Relaxed structures from a DFT study of these cases:
- Cu on In's site with added H near the interface of amorphous Al2O3 on bixbyite In2O3(001)
- Cu on In's site near the interface of amorphous Al2O3 on bixbyite In2O3(001)

They can include metastable forms and reference structures, such as a clean host or a free molecule. Learned potentials proposed many of the starting structures, and made any amorphous part.

A periodic cell (Al44CuHIn47O138, net moment 1 μB), relaxed in r2SCAN:
231
Lattice="10.1571 0 0 0 10.1571 0 0 0 26.5713" pbc="T T T"
O 6.491 4.037 0.123
O 1.965 4.525 0.264
O 3.885 9.485 0.346
In 2.682 7.78 0.945
In 7.882 2.705 1.115
In 0.091 4.972 1.079
In 7.608 7.767 1.139
In 0.217 9.842 1.062
In 5.296 0.585 1.248
In 2.712 2.799 1.234
In 5.354 5.446 1.256
O 9.322 1.254 2.097
O 1.205 6.449 2.139
O 6.317 9.11 2.133
O 4.208 4.045 2.228
O 4.013 6.805 2.331
O 1.727 9.182 2.409
O 3.669 1.351 2.545
O 8.746 4.146 2.48
O 6.801 6.351 2.522
O 9.081 8.671 2.467
O 6.512 1.753 2.626
O 1.376 3.647 2.678
In 7.836 0.136 3.329
In 2.663 5.258 3.316
In 9.984 2.688 3.685
In 0.491 7.777 3.652
In 5.526 7.773 3.667
In 4.926 2.691 3.765
In 2.671 0.166 3.991
In 7.804 5.239 4.06
O 1.358 1.719 4.832
O 6.457 3.69 4.83
O 9.118 6.824 4.804
O 4.012 8.736 4.756
O 8.753 1.286 4.881
O 3.668 4.153 4.904
O 1.74 6.372 4.882
O 6.8 9.204 4.854
O 6.332 6.451 5.232
O 1.258 9.127 5.213
O 4.107 1.346 5.276
O 9.22 4.047 5.263
In 0.169 0.521 6.236
In 2.695 2.718 6.225
In 7.79 2.714 6.244
In 5.239 4.91 6.24
In 0.172 5.6 6.23
In 2.682 7.792 6.221
In 7.766 7.792 6.208
In 5.237 9.978 6.211
O 6.349 1.373 7.182
O 1.284 4.063 7.21
O 4.117 6.453 7.189
O 9.193 9.143 7.173
O 3.656 9.217 7.545
O 1.73 1.299 7.587
O 6.816 4.141 7.571
O 8.744 6.382 7.559
O 6.423 8.755 7.624
O 9.125 1.763 7.679
O 4.047 3.668 7.66
O 1.35 6.829 7.656
In 7.764 0.172 8.399
In 2.718 5.248 8.425
In 0.526 2.726 8.792
In 5.571 2.712 8.786
In 4.882 7.802 8.76
In 9.954 7.813 8.761
In 2.691 0.175 9.111
In 7.784 5.274 9.108
O 6.804 1.286 9.931
O 4.016 1.741 9.941
O 9.236 3.818 9.933
O 6.426 6.832 9.862
O 1.339 8.768 9.879
O 8.722 9.228 9.944
O 1.791 4.117 9.986
O 3.672 6.379 9.95
O 6.414 4.059 10.311
O 4.097 9.153 10.319
O 1.246 1.351 10.357
O 9.182 6.482 10.353
Cu 0.359 5.193 10.757
In 7.833 2.678 11.222
In 5.187 0.544 11.342
In 5.26 5.593 11.301
In 2.69 7.797 11.28
In 7.725 7.805 11.31
In 0.128 9.984 11.317
In 2.633 2.669 11.385
O 4.146 4.01 12.151
H 9.22 4.605 12.239
O 1.215 6.367 12.166
O 6.276 9.139 12.242
O 9.186 1.382 12.372
O 6.441 1.833 12.62
O 6.804 6.363 12.642
O 8.594 4.059 12.74
O 4.01 6.85 12.689
O 9.102 8.773 12.663
O 1.687 9.144 12.665
O 3.634 1.273 12.855
O 1.392 3.554 12.857
In 2.66 5.219 13.315
In 7.665 0.142 13.44
In 4.916 2.747 13.844
In 0.42 7.661 13.753
In 5.489 7.743 13.936
In 10.029 2.696 13.959
In 2.561 0.032 14.283
In 7.811 5.349 14.262
O 3.832 4.302 14.784
O 8.917 7 14.878
O 6.967 8.96 14.889
O 4.148 9.025 15.021
O 1.073 1.359 15.107
O 6.687 3.579 15.103
O 8.681 1.137 15.201
O 5.801 1.234 15.188
O 2.017 6.269 15.177
O 9.323 4.165 15.333
O 6.059 6.162 15.301
O 1.088 8.863 15.434
Al 7.242 2.005 15.785
Al 8.002 8.095 15.958
Al 4.782 0.132 16.091
Al 10.146 0.152 16.103
Al 3.02 4.921 16.239
O 3.355 1.161 16.287
Al 5.971 4.733 16.278
O 1.585 3.845 16.402
Al 1.63 7.321 16.618
Al 1.916 2.068 16.741
Al 0.05 4.771 16.716
O 9.132 9.07 16.94
O 4.581 4.066 17.115
O 0.089 6.502 17.204
O 7.433 4.869 17.39
O 7.075 7.605 17.365
O 0.624 1.066 17.543
O 7.289 2.054 17.553
O 2.834 6.133 17.573
O 5.582 9.885 17.582
O 1.453 8.499 18.011
O 9.748 3.93 18.307
Al 7.984 3.467 18.407
Al 7.594 6.313 18.399
Al 9.862 8.126 18.372
O 2.428 2.765 18.475
Al 4.146 3.183 18.561
Al 5.853 8.285 18.575
Al 6.507 0.803 18.717
O 4.135 7.976 18.953
Al 0.753 0.697 19.281
Al 1.074 3.584 19.349
Al 2.599 8.711 19.329
O 5.003 1.804 19.378
Al 3.331 6.208 19.354
O 6.21 6.588 19.396
O 8.9 6.943 19.457
O 4.27 4.563 19.645
O 6.807 9.398 19.609
O 9.738 9.525 19.621
O 6.924 3.905 19.72
O 2.458 0.259 19.763
O 7.713 1.44 20.036
O 0.295 2.188 20.172
O 1.858 4.889 20.226
O 2.105 7.323 20.283
Al 5.939 5.317 20.593
Al 8.23 9.829 20.663
Al 3.935 1.01 20.772
Al 6.49 2.564 20.914
O 4.291 6.258 21.214
Al 8.566 6.781 21.258
Al 3.697 4.25 21.417
O 3.104 2.482 21.505
Al 9.264 2.267 21.565
Al 1.66 6.17 21.624
O 5.54 1.225 21.735
O 7.307 5.675 21.736
O 5.449 3.944 21.785
O 7.899 8.369 21.804
O 3.748 9.498 21.773
O 9.169 0.537 22.021
O 10.053 6.119 22.003
O 7.76 2.949 22.103
Al 3.994 7.718 22.188
O 0.15 3.389 22.503
O 2.489 4.683 22.674
Al 1.833 2.862 22.808
O 1.499 0.977 22.941
O 2.4 7.357 22.853
Al 6.944 4.242 23.081
Al 2.943 0 23.201
Al 6.948 8.297 23.346
Al 0.011 0.083 23.399
Al 9.964 4.957 23.402
Al 5.739 1.193 23.478
O 5.223 7.742 23.489
O 0.117 8.579 23.953
O 6.908 10.026 23.983
O 4.117 0.929 24.122
O 6.174 2.736 24.165
O 8.44 4.675 24.169
O 6.131 5.395 24.17
O 7.956 7.38 24.441
Al 1.763 7.712 24.533
O 1.669 3.16 24.593
O 0.861 5.882 24.562
O 2.504 9.358 24.658
O 9.503 1.065 24.781
Al 4.839 6.369 24.886
Al 2.335 4.879 25.149
O 4.115 4.595 25.298
Al 7.497 5.798 25.264
Al 7.935 0.363 25.375
O 3.142 6.82 25.444
Al 9.457 7.779 25.394
Al 0.48 2.263 25.57
Al 5.28 3.284 25.573
Al 3.24 0.484 25.748
O 6.028 6.745 26.288
O 0.886 8.083 26.326
O 8.621 9.157 26.307
O 4.234 2.021 26.432
O 1.605 1.183 26.525
O 6.957 1.183 26.521
O 8.8 6.347 26.545
O 9.602 3.235 26.558

A periodic cell (Al44CuHIn47O138, net moment 1 μB), relaxed in r2SCAN:
231
Lattice="10.1571 0 0 0 10.1571 0 0 0 26.5713" pbc="T T T"
O 6.493 4.032 0.124
O 1.965 4.522 0.256
O 3.887 9.479 0.344
In 2.686 7.772 0.944
In 7.883 2.698 1.116
In 0.094 4.967 1.073
In 7.609 7.762 1.136
In 0.22 9.835 1.059
In 5.298 0.578 1.247
In 2.714 2.797 1.227
In 5.357 5.441 1.256
O 9.325 1.245 2.095
O 1.209 6.441 2.138
O 6.32 9.103 2.135
O 4.21 4.04 2.227
O 4.018 6.8 2.334
O 1.73 9.174 2.406
O 3.671 1.348 2.541
O 8.754 4.139 2.478
O 6.808 6.343 2.521
O 9.084 8.661 2.466
O 6.514 1.745 2.626
O 1.383 3.639 2.678
In 7.839 0.126 3.328
In 2.669 5.251 3.317
In 0.494 7.767 3.648
In 9.991 2.677 3.683
In 5.539 7.764 3.672
In 4.928 2.685 3.762
In 2.674 0.164 3.982
In 7.818 5.233 4.056
O 4.021 8.738 4.747
O 1.361 1.709 4.838
O 6.468 3.678 4.822
O 9.128 6.817 4.815
O 8.759 1.273 4.876
O 3.675 4.148 4.908
O 1.748 6.365 4.883
O 6.811 9.191 4.86
O 6.358 6.441 5.233
O 1.261 9.123 5.201
O 4.111 1.339 5.274
O 9.228 4.036 5.262
In 0.167 0.498 6.236
In 2.699 2.704 6.226
In 7.794 2.697 6.239
In 5.277 4.894 6.231
In 0.173 5.592 6.23
In 2.688 7.806 6.202
In 7.78 7.781 6.229
In 5.247 9.973 6.209
O 4.16 6.473 7.149
O 6.353 1.362 7.187
O 1.284 4.056 7.221
O 9.209 9.117 7.195
O 3.658 9.216 7.543
O 1.723 1.298 7.595
O 4.075 3.662 7.638
O 6.846 4.126 7.577
O 8.762 6.358 7.591
O 1.366 6.832 7.641
O 6.427 8.752 7.628
O 9.12 1.732 7.66
In 2.772 5.285 8.306
In 7.769 0.155 8.418
In 0.483 2.702 8.79
In 5.591 2.701 8.792
In 4.887 7.803 8.766
In 9.96 7.754 8.803
In 2.687 0.166 9.109
In 7.83 5.221 9.15
O 6.422 6.804 9.842
O 6.822 1.283 9.948
O 4.026 1.721 9.942
O 2.003 4.018 9.863
O 3.623 6.376 9.931
O 1.328 8.764 9.885
O 8.718 9.18 9.948
O 9.239 3.731 9.977
O 6.387 4.052 10.313
O 4.086 9.142 10.322
O 1.248 1.354 10.364
H 1.517 4.643 10.425
O 9.198 6.405 10.428
In 5.21 0.526 11.324
In 7.822 2.717 11.298
In 5.23 5.583 11.276
In 2.658 7.805 11.29
In 7.713 7.77 11.311
In 0.105 9.979 11.322
In 2.665 2.592 11.427
Cu 10.078 5.066 11.546
O 4.109 4.01 12.163
O 6.265 9.12 12.238
O 1.165 6.411 12.29
O 9.171 1.345 12.383
O 6.405 1.804 12.636
O 1.228 3.731 12.597
O 6.745 6.365 12.625
O 8.634 4.077 12.714
O 3.981 6.848 12.672
O 9.074 8.759 12.664
O 1.668 9.167 12.665
O 3.605 1.28 12.878
In 2.659 5.25 13.338
In 7.651 0.124 13.444
In 0.375 7.706 13.803
In 4.915 2.74 13.87
In 9.954 2.767 13.89
In 5.471 7.733 13.934
In 7.817 5.306 14.177
In 2.526 0.044 14.304
O 3.707 4.201 14.782
O 8.879 6.978 14.884
O 6.94 8.951 14.893
O 4.125 9.018 15.016
O 1.033 1.439 15.062
O 6.668 3.566 15.118
O 8.648 1.118 15.209
O 5.774 1.229 15.212
O 2.078 6.296 15.217
O 6.031 6.131 15.268
O 9.305 4.162 15.362
O 1.065 8.911 15.44
Al 7.224 1.995 15.795
Al 7.977 8.084 15.957
Al 4.753 0.121 16.095
Al 10.098 0.191 16.085
O 3.308 1.143 16.267
Al 6.006 4.742 16.291
Al 3.017 4.933 16.259
O 1.566 3.879 16.435
Al 1.889 2.096 16.713
Al 0.024 4.783 16.734
Al 1.65 7.318 16.652
O 9.112 9.072 16.932
O 4.587 4.087 17.102
O 0.093 6.518 17.206
O 7.445 4.875 17.407
O 7.046 7.596 17.362
O 0.606 1.086 17.523
O 7.283 2.058 17.562
O 2.838 6.135 17.61
O 5.557 9.889 17.59
O 1.453 8.514 18.016
O 9.743 3.946 18.334
Al 7.986 3.466 18.421
Al 7.585 6.323 18.41
Al 9.855 8.139 18.36
O 2.431 2.768 18.468
Al 4.148 3.196 18.552
Al 5.842 8.292 18.58
Al 6.498 0.808 18.717
O 4.13 7.988 18.978
Al 0.751 0.706 19.261
Al 2.587 8.715 19.347
O 4.999 1.813 19.376
Al 1.081 3.587 19.353
Al 3.348 6.221 19.376
O 6.202 6.594 19.408
O 8.894 6.956 19.456
O 4.276 4.566 19.645
O 6.808 9.402 19.604
O 9.735 9.537 19.61
O 6.918 3.907 19.726
O 2.45 0.267 19.762
O 7.71 1.444 20.038
O 0.295 2.188 20.168
O 1.874 4.872 20.259
O 2.093 7.319 20.288
Al 5.935 5.313 20.598
Al 8.231 9.832 20.658
Al 3.927 1.015 20.768
Al 6.483 2.566 20.916
O 4.281 6.261 21.214
Al 8.563 6.783 21.257
Al 3.682 4.249 21.414
O 3.097 2.481 21.507
Al 9.261 2.267 21.56
Al 1.658 6.17 21.634
O 5.533 1.224 21.732
O 7.304 5.676 21.739
O 5.44 3.945 21.788
O 7.897 8.371 21.801
O 3.74 9.497 21.77
O 9.167 0.537 22.018
O 10.05 6.117 22.003
O 7.756 2.948 22.104
Al 3.991 7.721 22.192
O 0.149 3.388 22.503
O 2.495 4.68 22.7
Al 1.829 2.858 22.812
O 1.496 0.974 22.942
O 2.399 7.357 22.857
Al 6.939 4.24 23.082
Al 2.939 -0.001 23.201
Al 6.947 8.295 23.344
Al 0.008 0.081 23.396
Al 9.959 4.954 23.401
Al 5.737 1.19 23.476
O 5.223 7.741 23.488
O 0.116 8.577 23.953
O 6.906 10.024 23.982
O 4.115 0.925 24.121
O 6.172 2.733 24.165
O 8.436 4.67 24.17
O 6.128 5.393 24.171
O 7.955 7.377 24.438
Al 1.762 7.711 24.537
O 1.666 3.15 24.596
O 0.856 5.879 24.562
O 2.504 9.356 24.658
O 9.5 1.06 24.781
Al 4.838 6.366 24.887
Al 2.335 4.871 25.136
O 4.117 4.591 25.305
Al 7.496 5.795 25.263
Al 7.934 0.357 25.374
O 3.143 6.819 25.444
Al 9.457 7.773 25.392
Al 0.479 2.254 25.571
Al 5.28 3.28 25.574
Al 3.242 0.479 25.748
O 6.029 6.742 26.288
O 0.886 8.077 26.325
O 8.62 9.152 26.306
O 4.235 2.015 26.431
O 1.605 1.176 26.527
O 6.957 1.177 26.521
O 8.8 6.342 26.543
O 9.601 3.228 26.558

A periodic cell (Al44CuHIn47O138, charge +1), relaxed in r2SCAN:
231
Lattice="10.1571 0 0 0 10.1571 0 0 0 26.5713" pbc="T T T"
O 6.496 4.039 0.129
O 1.98 4.533 0.283
O 3.894 9.493 0.351
In 2.695 7.788 0.941
In 7.893 2.711 1.113
In 0.097 4.981 1.079
In 7.615 7.774 1.135
In 0.228 9.848 1.06
In 5.31 0.592 1.244
In 2.721 2.798 1.236
In 5.365 5.45 1.258
O 9.335 1.259 2.108
O 1.211 6.453 2.148
O 6.327 9.117 2.138
O 4.217 4.053 2.236
O 4.021 6.812 2.336
O 1.734 9.188 2.415
O 8.758 4.15 2.491
O 6.811 6.358 2.529
O 9.087 8.676 2.474
O 3.683 1.356 2.551
O 6.526 1.76 2.631
O 1.392 3.647 2.691
In 7.847 0.143 3.324
In 2.671 5.265 3.31
In 0.499 7.784 3.649
In 9.993 2.694 3.683
In 5.534 7.78 3.661
In 4.94 2.697 3.759
In 2.68 0.172 3.986
In 7.815 5.246 4.061
O 1.366 1.726 4.842
O 6.465 3.697 4.839
O 9.132 6.829 4.822
O 4.024 8.746 4.759
O 8.76 1.293 4.896
O 3.677 4.162 4.914
O 1.75 6.373 4.892
O 6.81 9.217 4.859
O 6.346 6.461 5.241
O 1.267 9.132 5.22
O 4.119 1.357 5.282
O 9.23 4.053 5.283
In 0.176 0.528 6.226
In 2.71 2.725 6.216
In 7.794 2.717 6.243
In 5.244 4.919 6.23
In 0.185 5.606 6.23
In 2.693 7.8 6.211
In 7.776 7.808 6.199
In 5.247 9.985 6.203
O 6.355 1.377 7.198
O 1.304 4.072 7.237
O 4.128 6.462 7.188
O 9.199 9.166 7.181
O 3.666 9.224 7.546
O 1.739 1.305 7.586
O 6.813 4.145 7.577
O 8.758 6.41 7.587
O 6.436 8.76 7.63
O 9.12 1.782 7.713
O 4.047 3.676 7.683
O 1.361 6.833 7.669
In 7.766 0.172 8.409
In 2.733 5.264 8.417
In 4.897 7.81 8.749
In 9.968 7.838 8.743
In 0.549 2.715 8.771
In 5.575 2.709 8.787
In 2.702 0.184 9.104
In 7.751 5.303 9.084
O 6.82 1.296 9.948
O 9.321 3.943 9.896
O 3.702 6.373 9.939
O 6.439 6.837 9.878
O 1.339 8.791 9.869
O 4.01 1.756 9.959
O 1.753 4.164 10.045
O 8.713 9.186 9.952
O 6.449 4.061 10.32
O 4.105 9.159 10.313
O 1.235 1.365 10.36
O 9.188 6.453 10.415
Cu 0.331 5.203 10.689
In 2.701 7.802 11.25
In 7.814 2.683 11.257
In 5.247 5.58 11.313
In 7.697 7.813 11.347
In 0.123 9.973 11.322
In 5.174 0.551 11.355
In 2.613 2.654 11.422
O 1.207 6.309 11.956
O 4.13 4 12.163
H 9.311 4.569 12.315
O 6.254 9.142 12.255
O 9.169 1.379 12.36
O 6.42 1.837 12.636
O 8.598 4.066 12.733
O 6.77 6.359 12.652
O 3.973 6.838 12.687
O 9.096 8.767 12.672
O 1.676 9.096 12.661
O 3.605 1.266 12.87
O 1.349 3.565 12.859
In 2.616 5.223 13.312
In 7.643 0.135 13.458
In 0.406 7.645 13.777
In 4.89 2.743 13.868
In 10.006 2.684 13.981
In 5.454 7.726 13.961
In 2.529 0.014 14.297
In 7.786 5.343 14.267
O 3.792 4.324 14.786
O 8.866 7.007 14.864
O 6.931 8.956 14.9
O 1.799 6.383 14.979
O 4.117 9.005 15.03
O 1.049 1.366 15.112
O 6.662 3.571 15.105
O 8.657 1.133 15.196
O 5.776 1.224 15.187
O 9.293 4.158 15.33
O 6.026 6.139 15.307
O 1.048 8.91 15.435
Al 7.216 1.995 15.79
Al 7.977 8.094 15.966
Al 4.764 0.114 16.095
Al 10.12 0.151 16.115
O 3.335 1.152 16.267
Al 5.987 4.725 16.305
Al 3.075 4.78 16.316
O 1.567 3.835 16.373
Al 1.588 7.315 16.56
Al 1.893 2.047 16.739
Al 0.026 4.763 16.708
O 9.108 9.066 16.948
O 4.593 4.008 17.122
O 0.068 6.49 17.181
O 7.436 4.856 17.399
O 7.059 7.58 17.361
O 2.815 6.118 17.46
O 0.609 1.057 17.552
O 7.269 2.043 17.551
O 5.566 9.87 17.584
O 1.45 8.469 17.986
O 9.738 3.908 18.291
O 2.422 2.771 18.448
Al 7.978 3.442 18.419
Al 7.602 6.305 18.407
Al 9.861 8.123 18.375
Al 4.146 3.15 18.594
Al 5.845 8.262 18.576
Al 6.499 0.785 18.72
O 4.12 7.922 18.904
Al 0.753 0.689 19.293
Al 1.062 3.581 19.335
Al 3.271 6.178 19.316
Al 2.605 8.702 19.298
O 4.997 1.776 19.381
O 6.223 6.585 19.407
O 8.91 6.936 19.456
O 4.251 4.562 19.634
O 6.802 9.383 19.608
O 9.741 9.518 19.621
O 2.465 0.248 19.746
O 6.912 3.897 19.72
O 7.71 1.433 20.024
O 1.828 4.935 20.14
O 0.301 2.187 20.173
O 2.113 7.333 20.275
Al 5.947 5.326 20.607
Al 8.23 9.823 20.664
Al 3.943 0.996 20.784
Al 6.503 2.559 20.923
O 4.304 6.242 21.229
Al 8.575 6.78 21.262
Al 3.729 4.256 21.427
O 3.116 2.486 21.491
Al 9.28 2.265 21.578
Al 1.663 6.175 21.609
O 5.551 1.222 21.739
O 7.322 5.668 21.741
O 5.464 3.94 21.785
O 7.903 8.367 21.804
O 3.758 9.496 21.772
O 9.179 0.534 22.016
O 10.063 6.121 22.003
O 7.774 2.946 22.103
Al 4.004 7.71 22.189
O 0.16 3.389 22.506
O 2.47 4.686 22.617
Al 1.844 2.866 22.8
O 2.407 7.358 22.848
O 1.512 0.979 22.938
Al 6.965 4.241 23.087
Al 2.953 10.152 23.203
Al 0.023 0.084 23.398
Al 9.984 4.96 23.404
Al 6.957 8.299 23.351
Al 5.75 1.193 23.484
O 5.232 7.742 23.493
O 0.129 8.581 23.956
O 6.919 10.028 23.987
O 4.124 0.931 24.123
O 6.188 2.737 24.167
O 8.458 4.677 24.173
O 6.146 5.394 24.175
O 7.967 7.385 24.446
Al 1.774 7.712 24.53
O 1.682 3.178 24.589
O 0.879 5.886 24.566
O 2.515 9.358 24.662
O 9.515 1.071 24.778
Al 4.852 6.373 24.885
Al 2.343 4.892 25.174
O 4.121 4.598 25.285
Al 7.513 5.802 25.264
Al 7.949 0.369 25.374
Al 9.47 7.786 25.397
O 3.153 6.823 25.451
Al 0.493 2.272 25.565
Al 5.288 3.291 25.57
Al 3.25 0.488 25.748
O 6.039 6.749 26.292
O 0.896 8.088 26.334
O 8.634 9.164 26.311
O 4.244 2.027 26.434
O 1.616 1.192 26.525
O 6.973 1.186 26.527
O 9.618 3.24 26.564
O 8.812 6.351 26.55

A periodic cell (Al44CuHIn47O138, charge +1), relaxed in r2SCAN:
231
Lattice="10.1571 0 0 0 10.1571 0 0 0 26.5713" pbc="T T T"
O 6.502 4.037 0.124
O 1.977 4.534 0.267
O 3.896 9.486 0.347
In 2.698 7.778 0.936
In 7.894 2.705 1.113
In 0.099 4.98 1.064
In 7.615 7.769 1.131
In 0.23 9.839 1.055
In 5.311 0.584 1.242
In 2.724 2.801 1.222
In 5.366 5.446 1.251
O 9.338 1.249 2.106
O 1.216 6.444 2.144
O 6.332 9.111 2.141
O 4.224 4.045 2.228
O 4.028 6.806 2.336
O 1.739 9.179 2.41
O 3.688 1.354 2.543
O 8.771 4.143 2.483
O 6.819 6.347 2.525
O 9.092 8.663 2.473
O 6.532 1.75 2.631
O 1.404 3.638 2.686
In 7.855 0.132 3.324
In 2.682 5.256 3.304
In 0.507 7.776 3.643
In 10.007 2.681 3.674
In 5.553 7.767 3.662
In 4.946 2.691 3.752
In 2.691 0.168 3.973
In 7.838 5.238 4.05
O 4.044 8.746 4.747
O 1.378 1.714 4.842
O 6.489 3.679 4.829
O 9.15 6.822 4.837
O 8.779 1.274 4.894
O 3.693 4.158 4.909
O 1.768 6.367 4.886
O 6.833 9.197 4.866
O 6.385 6.447 5.239
O 1.279 9.128 5.209
O 4.134 1.344 5.276
O 9.247 4.041 5.27
In 0.19 0.511 6.231
In 2.723 2.708 6.209
In 7.818 2.698 6.235
In 5.302 4.894 6.215
In 0.199 5.593 6.22
In 2.713 7.811 6.185
In 7.798 7.79 6.223
In 5.271 9.977 6.199
O 4.194 6.479 7.146
O 6.384 1.357 7.197
O 1.303 4.059 7.23
O 9.23 9.138 7.203
O 3.683 9.213 7.54
O 1.742 1.307 7.599
O 4.108 3.66 7.627
O 6.878 4.123 7.588
O 8.791 6.371 7.63
O 1.395 6.834 7.638
O 6.454 8.753 7.636
O 9.136 1.762 7.711
In 2.809 5.286 8.273
In 7.792 0.151 8.427
In 0.524 2.713 8.792
In 5.613 2.689 8.778
In 4.916 7.802 8.753
In 9.996 7.772 8.77
In 2.706 0.162 9.09
In 7.825 5.225 9.145
O 2.075 4.016 9.847
O 4.049 1.709 9.933
O 3.643 6.373 9.928
O 6.452 6.795 9.854
O 1.339 8.766 9.885
O 6.856 1.282 9.963
O 8.726 9.114 9.954
O 9.331 3.797 10.083
O 6.408 4.043 10.315
O 4.103 9.137 10.312
O 1.253 1.347 10.367
H 1.706 4.689 10.437
O 9.239 6.334 10.495
In 5.219 0.519 11.321
In 7.805 2.714 11.334
In 5.224 5.566 11.275
In 2.682 7.815 11.266
In 7.7 7.763 11.347
In 0.105 9.96 11.332
In 2.681 2.573 11.401
Cu 10.133 5.022 11.459
O 4.079 4.005 12.163
O 1.084 6.343 12.245
O 6.252 9.111 12.245
O 9.159 1.331 12.377
O 1.137 3.783 12.479
O 6.377 1.796 12.646
O 6.71 6.357 12.631
O 8.604 4.072 12.733
O 3.94 6.833 12.67
O 9.07 8.748 12.674
O 1.66 9.098 12.668
O 3.566 1.272 12.871
In 2.636 5.248 13.333
In 7.633 0.114 13.46
In 0.354 7.677 13.832
In 4.882 2.716 13.895
In 9.905 2.763 13.901
In 5.441 7.723 13.954
In 7.777 5.293 14.194
In 2.495 0.033 14.31
O 3.616 4.151 14.767
O 8.841 6.968 14.88
O 6.919 8.936 14.895
O 1.006 1.454 15.038
O 4.098 9.007 15.014
O 6.627 3.556 15.125
O 8.62 1.122 15.202
O 5.75 1.209 15.21
O 2.022 6.312 15.175
O 5.971 6.102 15.261
O 9.272 4.159 15.364
O 1.031 8.929 15.43
Al 7.192 1.987 15.804
Al 7.961 8.081 15.968
Al 4.723 0.107 16.102
Al 10.072 0.193 16.088
O 3.275 1.134 16.241
Al 5.989 4.735 16.317
Al 2.986 4.909 16.26
O 1.525 3.881 16.429
Al 1.867 2.1 16.713
Al 10.142 4.778 16.745
Al 1.627 7.306 16.66
O 9.09 9.074 16.933
O 4.55 4.074 17.086
O 0.065 6.516 17.194
O 7.431 4.867 17.411
O 7.025 7.578 17.357
O 0.587 1.087 17.514
O 7.255 2.054 17.561
O 2.811 6.13 17.584
O 5.536 9.879 17.59
O 1.436 8.509 18.008
O 9.72 3.941 18.339
Al 7.968 3.448 18.438
Al 7.577 6.316 18.419
Al 9.838 8.148 18.369
O 2.41 2.771 18.454
Al 4.128 3.192 18.557
Al 5.826 8.281 18.585
Al 6.474 0.802 18.722
O 4.109 7.971 18.959
Al 0.74 0.712 19.262
Al 2.576 8.716 19.341
O 4.975 1.806 19.366
Al 1.066 3.592 19.354
Al 3.312 6.21 19.372
O 6.195 6.597 19.413
O 8.887 6.959 19.456
O 4.261 4.569 19.637
O 6.794 9.398 19.601
O 9.721 9.546 19.605
O 6.897 3.913 19.727
O 2.439 0.268 19.752
O 7.691 1.45 20.024
O 0.286 2.193 20.169
O 1.861 4.89 20.233
O 2.075 7.326 20.285
Al 5.926 5.323 20.607
Al 8.218 9.839 20.659
Al 3.919 1.016 20.769
Al 6.48 2.572 20.922
O 4.27 6.261 21.212
Al 8.561 6.788 21.263
Al 3.684 4.253 21.417
O 3.092 2.487 21.5
Al 9.267 2.274 21.574
Al 1.653 6.176 21.634
O 5.53 1.229 21.729
O 7.301 5.681 21.741
O 5.436 3.951 21.791
O 7.893 8.377 21.801
O 3.735 9.501 21.765
O 9.162 0.543 22.016
O 10.047 6.121 22.007
O 7.759 2.956 22.099
Al 3.991 7.723 22.192
O 0.152 3.392 22.51
O 2.486 4.686 22.685
Al 1.833 2.863 22.815
O 1.495 0.979 22.942
O 2.398 7.362 22.856
Al 6.944 4.245 23.084
Al 2.938 0.002 23.201
Al 6.947 8.3 23.347
Al 0.007 0.084 23.393
Al 9.964 4.96 23.407
Al 5.737 1.195 23.474
O 5.223 7.743 23.487
O 0.12 8.582 23.955
O 6.906 10.029 23.984
O 4.114 0.932 24.118
O 6.178 2.736 24.163
O 8.44 4.674 24.172
O 6.133 5.397 24.175
O 7.958 7.383 24.441
Al 1.766 7.716 24.536
O 1.675 3.16 24.6
O 0.861 5.885 24.568
O 2.509 9.36 24.661
O 9.504 1.065 24.78
Al 4.843 6.374 24.887
Al 2.34 4.88 25.146
O 4.122 4.599 25.308
Al 7.502 5.8 25.263
Al 7.938 0.363 25.372
O 3.147 6.825 25.447
Al 9.462 7.779 25.391
Al 0.486 2.258 25.569
Al 5.288 3.288 25.571
Al 3.249 0.483 25.746
O 6.035 6.751 26.291
O 0.89 8.083 26.331
O 8.627 9.158 26.309
O 4.245 2.02 26.432
O 1.613 1.181 26.529
O 6.968 1.182 26.527
O 8.806 6.347 26.545
O 9.614 3.233 26.563
